Relaxed structures: amorphous As24Sb16Te36Se24

A learned potential made each cell by melting and quenching, and DFT then relaxed it at 0 K.

A cell of the glass, with its volume free (24 As, 16 Sb, 24 Se and 36 Te atoms), relaxed in r2SCAN+rVV10:
100
Lattice="14.7446 0 0 0 14.7446 0 0 0 14.7446" pbc="T T T"
Te 0.771 4.69 0.202
Te 4.148 0.509 0.305
As 7.897 3.432 0.611
Te 9.179 13.431 0.773
Te 13.851 14.208 0.826
As 9.776 7.627 1.128
As 13.447 2.049 1.258
Te 4.873 12.726 1.303
As 2.261 6.329 1.495
Te 12.204 6.614 1.504
Te 5.598 4.122 1.696
Sb 7.638 11.246 1.693
Te 4.864 8.941 1.788
As 2.536 10.5 1.865
Te 13.789 11.087 1.891
Te 0.543 8.7 2.175
As 1.359 14.081 2.272
As 9.456 4.267 2.363
Se 10.127 9.786 2.374
Se 1.556 1.693 2.762
Se 8.566 6.445 2.879
Se 6.348 2.003 3.003
Se 12.383 2.141 3.391
As 3.078 5.041 3.538
Se 9.774 14.516 3.874
Te 0.477 4.692 4.058
Se 5.295 7.969 4.107
Te 14.685 13.417 4.414
Sb 8.451 2.919 4.492
As 2.988 7.331 4.55
Te 7.301 11.568 4.503
Se 3.939 13.966 4.516
As 7.461 14.164 4.562
Sb 14.618 1.734 4.805
Te 10.458 9.097 4.872
As 11.796 11.331 5.15
Se 2.572 10.548 5.31
Sb 3.956 1.689 5.422
Te 10.904 5 5.424
Se 6.869 4.563 5.815
As 11.064 14.523 5.919
Se 13.793 10.508 6.202
Sb 2.205 13.059 6.214
Se 13.877 7.145 6.312
Sb 8.62 6.259 6.748
As 10.198 12.352 6.768
Sb 0.294 4.956 6.91
Se 3.197 6.78 6.859
Se 2.01 1.468 7.079
Te 12.477 3.483 7.121
As 7.652 14.194 7.107
Te 9.575 1.261 7.467
Te 5.646 8.036 7.635
Te 5.481 0.824 7.731
Sb 3.334 9.728 7.659
Se 4.763 11.999 7.747
Te 10.814 9.032 8.281
As 14.2 11 8.559
Sb 12.816 7.043 8.72
Te 7.522 9.955 8.964
Se 4.773 4.212 9.078
Te 11.204 13.063 9.09
Sb 7.12 3.082 9.241
Te 14.012 1.333 9.29
Te 8.816 5.592 9.482
Te 0.174 8.69 9.606
Sb 1.309 13.951 9.626
As 12.127 10.72 9.851
As 5.46 11.401 9.974
Se 3.282 7.19 10.44
Se 6.582 13.467 10.379
Sb 1.195 2.888 10.799
Se 14.698 5.252 10.896
As 5.01 5.632 11.001
Se 9.458 0.293 11.079
Se 11.353 3.331 11.082
Te 2.382 11.263 11.058
Se 3.109 0.35 11.21
Sb 7.417 8.212 11.252
Te 14.642 12.52 11.627
As 8.483 12.806 11.726
Te 6.234 2.37 11.853
Sb 12.473 1.154 11.997
Te 11.746 7.245 11.979
As 1.659 6.402 12.152
Te 9.602 9.156 12.688
Te 3.334 4.443 12.837
As 8.421 1.364 12.974
Se 0.059 2.053 12.971
Te 6.804 10.418 13.029
As 3.791 12.087 13.307
Sb 11.426 4.551 13.416
As 2.364 14.191 13.373
Te 8.694 5.354 13.713
As 7.386 13.908 13.662
Sb 13.666 7.826 14.115
Te 12.676 10.471 14.13
Se 2.311 10.393 14.233
Te 4.394 6.71 14.637
Te 11.132 1.768 14.693

A cell of the glass, with its volume free (24 As, 16 Sb, 24 Se and 36 Te atoms), relaxed in r2SCAN+rVV10:
100
Lattice="14.7355 0 0 0 14.7355 0 0 0 14.7355" pbc="T T T"
Te 11.335 10.981 0.561
Te 9.77 1.049 0.751
As 5.464 1.28 1.041
Te 8.662 8.374 1.043
Se 13.946 1.106 1.245
As 5.212 6.877 1.237
As 4.635 12.558 1.298
Sb 1.273 11.822 1.415
Te 12.762 7.026 1.55
Se 8.342 4.991 1.581
As 4.469 4.618 1.957
Sb 14.025 3.557 2.128
Se 7.228 2.002 2.55
Se 4.216 0.077 2.733
Te 8.066 13.196 2.942
As 0.89 8.549 2.968
Se 14.281 10.559 3.02
As 6.139 11.406 2.955
Se 2.764 5.838 3.179
Se 3.098 9.622 3.15
Te 11.435 3.314 3.347
As 10.896 7.041 3.416
Te 6.176 7.776 3.571
As 1.001 0.466 3.981
As 5.796 4.418 4.084
Te 0.845 3.012 4.467
Te 13.29 14.258 4.55
Sb 6.386 0.596 4.617
Se 9.504 9.999 4.552
As 12.284 5.437 4.662
As 11.742 9.028 4.66
Sb 2.564 11.587 4.801
As 4.369 6.297 4.917
Se 4.5 2.6 4.988
Se 0.638 7.434 5.136
Se 5.105 12.162 5.059
Sb 10.154 12.478 5.109
Te 8.561 6.339 5.61
Te 8.881 2.021 5.706
Te 2.284 14.657 6.258
As 14.14 12.829 6.624
As 10.933 5.771 6.71
Se 11.877 8.016 6.845
As 0.132 9.088 6.84
Sb 7.382 10.512 6.889
Se 8.357 12.956 6.922
Sb 10.958 0.46 7.328
Te 2.488 10.259 7.297
Te 12.008 11.477 7.31
Te 12.395 2.901 7.39
Se 6.034 4.405 7.55
Se 5.508 8.002 7.511
Te 2.565 5.259 7.551
As 14.728 5.474 8.03
Sb 0.753 1.394 8.15
Sb 7.515 6.498 8.277
Sb 8.11 2.749 8.419
Sb 4.256 2.283 8.513
Se 13.699 14.218 8.564
Te 9.29 9.33 8.674
Se 6.397 0.884 8.938
As 0.474 7.722 8.981
Te 5.625 11.643 8.98
Se 9.87 0.778 9.614
Sb 4.659 8.929 9.778
Te 2.65 0.308 9.954
Se 13.078 8.329 10.059
Sb 12.187 2.833 10.244
Te 14.653 4.342 10.409
Te 3.267 6.016 10.391
Te 10.601 5.183 10.624
Se 0.788 11.543 10.557
Te 11.489 12.021 11.026
Te 7.401 12.219 10.988
As 8.49 9.837 11.134
Te 4.311 3.503 11.199
Te 6.994 4.27 11.288
Se 6.609 8.321 11.378
As 12.609 6.555 11.705
Sb 2.852 11.485 12.204
Sb 13.795 10.938 12.338
Se 4.98 14.397 12.784
Se 10.859 7.881 12.864
Te 7.856 2.347 13.175
Te 3.744 6.771 13.204
Te 11.316 0.147 13.329
As 10.244 12.521 13.258
Se 12.995 3.6 13.498
Te 2.428 13.933 13.559
As 14.548 1.877 13.713
Te 1.407 5.79 14.274
As 12.537 8.827 14.31
Te 1.735 9.749 14.25
Te 14.239 13.068 14.273
Te 5.075 10.228 14.456
Te 7.803 10.63 14.455
Sb 9.907 3.775 14.552
Te 2.025 3.13 14.663
As 7.296 6.405 14.69
As 6.317 13.88 14.724

A cell of the glass, with its volume free (24 As, 16 Sb, 24 Se and 36 Te atoms), relaxed in r2SCAN+rVV10:
100
Lattice="14.7349 0 0 0 14.7349 0 0 0 14.7349" pbc="T T T"
Te 1.989 0.857 0.047
Te 6.776 14.629 0.128
As 12.065 6.603 0.303
Te 3.117 8.308 0.459
As 11.321 9.855 1.137
Te 10.443 12.312 1.342
Se 8.296 2.301 1.489
Te 9.521 6.681 1.453
As 13.688 10.564 1.462
Se 6.866 5.804 1.557
As 12.64 4.579 1.661
Sb 3.769 5.484 1.842
Se 7.334 9.775 1.815
Sb 3.786 14.293 1.796
Se 1.402 4.351 1.979
Se 11.775 0.763 2.07
Te 14.567 8.247 2.392
Te 1.933 12.281 2.411
Sb 14.086 14.164 2.419
Sb 4.829 10.635 2.483
Se 4.879 3.125 2.983
As 7.146 3.902 2.997
Te 8.192 0.437 3.281
Te 10.713 4.947 3.402
Se 13.3 11.825 3.554
As 9.307 11.854 3.77
Se 5.702 12.712 3.881
As 10.654 0.749 4.191
Se 3.094 6.668 4.208
Te 10.675 9.751 4.459
Sb 1.475 4.688 4.566
Te 8.502 7.983 4.561
Se 4.593 9.513 4.898
Te 14.222 1.782 4.953
Se 13.97 5.998 5.025
As 10.926 13.201 5.156
Te 3.057 0.71 5.406
Te 0.645 9.594 5.586
As 6.258 11.095 5.611
Te 11.968 2.894 6.046
Se 0.47 13.213 6.072
Sb 4.026 3.267 6.211
Te 5.877 6.123 6.259
Te 6.758 2.296 6.524
Te 9.009 13.976 6.843
As 9.469 7.428 6.947
As 0.922 0.661 6.967
As 1.684 7.534 6.982
Se 9.471 5.034 7.085
As 13.105 5.078 7.075
Sb 13.11 9.055 7.251
As 7.175 8.069 7.611
Te 5.231 12.454 7.626
As 7.238 4.633 7.911
Se 0.276 3.994 8.017
Sb 1.196 11.641 8.036
Te 3.658 8.576 8.344
Te 9.043 10.586 8.405
Se 3.282 2.946 8.74
Se 0.002 7.656 8.755
Te 13.198 11.348 8.85
As 6.452 1.078 8.878
Te 12.708 0.574 8.96
As 6.568 11.031 9.424
Sb 10.14 14.135 9.57
Te 8.797 1.947 9.718
Te 2.057 13.698 9.925
Te 7.238 7.026 10.034
As 5.277 2.966 10.089
Se 11.794 3.759 10.113
Te 11.352 7.714 10.233
Sb 14.294 4.626 10.489
As 2.25 9.242 10.484
As 9.071 9.018 10.634
Te 6.97 13.072 10.995
As 10.526 5.446 11.331
Se 0.708 2.524 11.479
Se 2.165 7.006 11.496
Se 0.151 13.416 11.595
Sb 13.413 0.923 11.671
Se 4.493 1.409 11.76
Se 4.119 9.995 11.796
Te 10.929 11.276 11.968
As 7.717 1.181 12.396
Sb 4.401 7.443 12.771
Te 10.138 0.262 12.989
As 12.345 5.221 13.025
Te 14.414 9.796 13.055
Te 7.53 3.668 13.232
Te 8.861 7.785 13.466
As 11.758 9.26 13.466
Sb 8.716 12.459 13.453
Se 3.346 4.753 13.693
Sb 4.889 2.721 14.013
Te 6.936 9.748 14.016
Sb 1.339 12.858 14.159
Te 4.856 12.635 14.348
Te 11.612 3.12 14.4
Sb 0.49 7.442 14.446
Se 13.557 13.349 14.706

A cell of the glass, with its volume free (24 As, 16 Sb, 24 Se and 36 Te atoms), relaxed in r2SCAN+rVV10:
100
Lattice="14.7192 0 0 0 14.7192 0 0 0 14.7192" pbc="T T T"
Te 4.118 1.183 0.197
Sb 13.294 8.095 0.244
Te 6.514 4.165 0.254
Te 3.062 11.45 0.46
Se 11.962 11.718 0.529
Te 12.025 2.405 0.715
As 5.024 8.658 0.741
Se 10.735 8.414 0.79
Te 7.024 6.919 0.902
As 13.468 0.249 1.011
Se 8.614 1.444 1.137
Se 13.431 5.705 1.144
As 7.103 14.317 1.475
As 11.433 13.771 1.706
Te 6.954 10.154 1.807
Se 0.964 3.034 1.91
As 0.832 11.399 1.889
As 1.601 5.274 2.419
Te 0.089 8.995 2.592
Te 9.724 4.448 2.922
Se 3.934 4.679 2.985
Sb 3.487 2.138 3.107
Te 3.783 8.395 3.124
Te 0.11 0.168 3.315
Se 8.099 13.295 3.415
Se 4.123 13.349 3.59
Sb 12.958 5.106 3.82
Sb 9.306 7.083 3.797
Te 6.316 2.088 3.993
As 6.23 8.76 3.97
Te 11.994 9.853 4.002
Te 13.279 12.688 4.228
Se 11.198 1.176 4.559
Se 0.62 5.779 4.644
Se 11.724 7.342 4.98
Te 9.473 10.461 5.046
Sb 6.216 14.201 5.032
As 3.529 11.632 5.165
Sb 13.808 2.167 5.26
Sb 9.692 3.222 5.509
Te 5.935 10.66 5.797
Te 2.094 2.144 5.902
Te 5.623 6.038 5.866
Sb 10.796 13.878 6.313
Te 8.332 6.19 6.393
Te 0.524 12.979 6.382
Te 11.943 4.467 6.705
Se 2.613 8.652 6.756
Se 8.482 14.407 7.333
As 14.321 0.566 7.395
Te 3.477 13.177 7.366
As 9.786 10.559 7.693
Sb 4.992 8.123 7.756
Te 14.034 7.759 7.934
Se 12.079 11.193 7.912
Se 12.141 0.156 8.327
As 10.395 8.218 8.262
Sb 2.809 3.28 8.367
Sb 9.229 1.947 8.643
Te 6.5 2.644 8.765
As 1.399 9.105 8.769
Te 0.335 4.439 9.197
Se 3.965 6.171 9.198
As 12.408 9.251 9.396
Te 4.287 11.226 9.413
Se 2.248 1.007 9.59
As 7.63 5.992 9.609
As 5.859 0.353 9.844
Se 9.593 4.692 10.044
Se 8.7 8.185 9.957
As 2.751 7.728 10.489
As 14.437 2.283 10.696
As 0.224 12.392 10.809
Sb 7.543 11.37 10.889
Te 9.539 0.581 11.131
Se 12.128 3.029 11.184
As 3.969 1.086 11.286
Te 2.85 12.765 11.374
Se 4.498 3.432 11.511
Te 1.141 6.129 11.756
Te 5.627 9.468 11.787
Se 6.793 5.966 11.877
Te 12.203 7.162 11.904
As 7.071 0.6 11.991
Se 14.015 14.175 12.007
Te 10.026 10.728 12.121
Sb 8.217 3.849 12.338
Te 14.353 10.448 12.66
As 6.49 13.025 12.755
Sb 2.598 9.894 12.86
As 12.3 4.664 12.98
Te 0.714 2.775 13.134
Sb 9.725 7.972 13.099
Te 1.541 0.158 13.712
Sb 3.758 3.853 13.994
Se 10.092 4.796 13.972
Te 2.085 7.416 14.229
Te 8.389 12.686 14.508
As 10.372 0.429 14.564
As 14.233 12.236 14.639

A cell of the glass, with its volume free (24 As, 16 Sb, 24 Se and 36 Te atoms), relaxed in r2SCAN+rVV10:
100
Lattice="14.6688 0 0 0 14.6688 0 0 0 14.6688" pbc="T T T"
Se 13.372 12.18 0.233
As 0.58 0.554 0.403
As 1.079 6.495 0.553
Sb 6.02 2.023 0.682
Te 10.277 3.497 1.029
As 14.201 4.677 1.304
As 11.881 13.618 1.503
Se 13.118 1.297 1.554
Se 9.727 11.37 1.553
Sb 11.583 9.472 1.689
Te 9.028 0.944 1.766
Se 6.011 7.148 1.75
Se 9.859 7.473 1.803
Sb 7.801 9.128 1.937
Se 5.215 11.054 1.889
As 4.226 8.796 2.14
Te 0.643 8.562 2.168
Se 5.168 0.163 2.31
As 1.94 0.98 2.436
Se 1.806 13.23 2.734
Te 6.39 3.707 2.928
As 14.133 12.944 3.304
Te 13.148 5.818 3.506
As 14.518 1.8 3.552
Te 2.501 4.699 3.597
Te 11.419 3.536 4.308
Te 7.825 12.992 4.422
Sb 5.646 1.453 4.521
Se 4.45 8.998 4.539
Te 11.493 10.163 4.497
Te 14.331 10.728 4.641
Te 8.647 8.864 4.656
As 10.319 13.989 4.846
Se 4.456 13.156 4.998
As 13.77 14.658 5.035
Se 9.514 1.622 5.179
As 0.442 5.169 5.216
Sb 5.029 6.511 5.169
As 2.247 12.228 5.393
Te 3.248 2.648 5.603
As 1.347 7.45 5.619
Te 7.643 10.961 6.221
As 1.036 14.145 6.514
Te 8.923 5.275 6.632
Se 10.654 13.315 7.106
Te 3.163 6.532 7.254
As 12.349 7.23 7.303
As 5.03 12.944 7.343
Te 6.822 6.95 7.476
Se 10.784 9.079 7.615
Se 14.206 12.644 7.604
Te 14.615 8.465 7.655
Te 3.037 11.347 7.808
Sb 10.084 1.122 7.901
Te 4.011 0.752 8.005
Se 7.604 0.042 8.2
Te 12.997 2.227 8.197
As 6.327 1.969 8.776
Te 8.99 3.799 8.954
Te 0.778 4.015 8.999
Te 11.938 6.206 9.739
Sb 13.744 14.176 9.73
As 10.605 9.179 10.028
Te 9.346 11.516 10.157
Te 8.593 7.412 10.375
Sb 6.79 10.083 10.446
Se 1.659 14.386 10.394
Se 10.494 0.503 10.526
Te 3.226 4.181 10.501
Te 4.091 8.465 10.626
Te 5.085 12.475 10.681
Sb 11.663 2.799 10.833
Te 13.627 11.355 10.835
As 14.01 5.146 10.93
Se 6.276 1.791 11.22
Te 1.928 10.304 11.252
As 0.833 7.046 11.447
Sb 7.308 14.041 11.39
Se 6.013 5.484 11.885
Te 13.345 1.175 12.521
Sb 3.07 1.745 12.543
Sb 1.202 13.025 12.565
As 2.25 5.45 12.678
As 12.068 11.997 12.842
Te 9.713 6.928 12.941
Te 9.157 2.871 13.126
Sb 4.34 7.117 13.104
Se 11.161 9.765 13.174
Te 7.022 9.535 13.303
As 0.658 2.553 13.609
As 14.329 7.718 13.58
Sb 9.171 11.519 13.567
Sb 7.701 5.149 13.912
Sb 4.938 11.613 13.928
Se 3.159 13.992 14.025
Se 6.806 13.475 14.065
Te 1.541 9.659 14.198
Te 12.347 5.379 14.252
Se 10.331 14.54 14.497
Se 3.733 3.213 14.648

A cell of the glass, with its volume free (24 As, 16 Sb, 24 Se and 36 Te atoms), relaxed in r2SCAN+rVV10:
100
Lattice="14.8392 0 0 0 14.8392 0 0 0 14.8392" pbc="T T T"
As 12.774 4.971 0.195
Te 9.528 11.158 0.231
Se 5.074 1.556 0.262
Se 3.459 10.844 0.255
Se 10.762 3.544 0.391
Sb 7.655 1.42 0.748
As 3.678 8.519 0.84
Te 10.816 0.088 1.26
Se 3.899 5.23 1.336
Te 7.675 5.169 1.505
Se 6.003 8.711 1.503
Te 11.348 8.181 1.556
Te 7.121 13.648 1.832
As 13.917 14.133 2.033
As 1.652 5.279 2.275
As 9.691 12.78 2.302
Te 1.637 13.526 2.428
Te 12.747 11.813 2.629
Te 2.354 9.061 3.044
As 1.835 2.938 3.199
Sb 5.541 5.767 3.325
Te 14.06 2.776 3.356
As 10.411 5.621 3.542
As 13.14 8.026 3.475
Te 4.606 12.215 3.691
As 5.491 3.106 3.771
As 5.887 14.433 4.205
As 14.025 0.313 4.265
Te 7.978 2.301 4.264
Se 12.685 5.815 4.335
Te 2.134 6.653 4.517
Te 9.268 7.892 4.495
Te 0.948 11.976 4.697
As 11.606 0.323 4.765
Te 11.64 12.479 5.175
Te 11.609 9.018 5.397
As 2.221 3.841 5.486
Te 9.701 4.018 5.551
Te 7.553 11.048 5.677
As 7.829 13.695 5.733
As 3.249 12.37 5.942
As 4.544 3.131 6.036
Te 3.81 0.624 6.357
Te 3.678 9.871 6.704
Se 6.956 5.549 6.814
Se 12.181 1.201 6.934
Te 1.332 2.053 7.174
Se 14.334 10.353 7.318
Sb 14.283 12.987 7.257
Te 4.778 6.614 7.697
As 14.122 6.7 7.704
Se 6.823 14.233 7.807
As 9.991 0.836 7.858
Sb 8.605 7.242 7.938
Te 13.957 4.088 8.061
As 10.336 13.189 8.057
As 7.51 10.432 8.163
Te 1.575 7.274 8.826
Se 1.486 13.157 8.806
Te 10.482 5.316 8.948
Te 4.968 10.744 8.952
Sb 1.427 10.386 9.108
Sb 3.611 4.441 9.174
Se 5.833 3.174 9.511
Sb 8.201 12.648 9.537
Te 12.431 7.548 9.61
Te 12.267 12.867 9.762
Se 10.534 1.684 10.019
Se 7.346 7.075 10.294
Sb 12.965 0.832 10.398
Se 9.757 10.338 10.794
Te 1.795 2.078 10.958
Te 14.154 9.539 11.032
Te 14.436 3.867 11.217
Te 4.683 0.026 11.309
As 9.462 6.43 11.328
Se 3.589 5.516 11.639
Sb 7.558 9.701 11.844
Sb 0.983 7.231 11.905
Se 2.522 12.299 12.033
Sb 5.624 2.564 12.063
Se 3.075 8.796 12.112
Se 8.362 4.542 12.349
Sb 0.513 13.938 12.612
As 3.145 3.448 12.779
As 10.238 3.109 12.913
Se 12.27 6.067 12.941
Te 8.702 0.877 12.96
Se 12.74 0.893 12.995
As 1.808 10.41 13.389
Te 7.52 12.257 13.48
Se 8.742 8.144 13.627
Sb 11.239 13.591 13.562
Sb 12.801 8.514 13.904
Sb 4.231 14.099 13.992
Te 13.696 12.07 14.094
Te 14.74 3.503 14.197
Se 1.857 0.346 14.498
Sb 6.542 6.976 14.479
Se 0.313 7.884 14.643
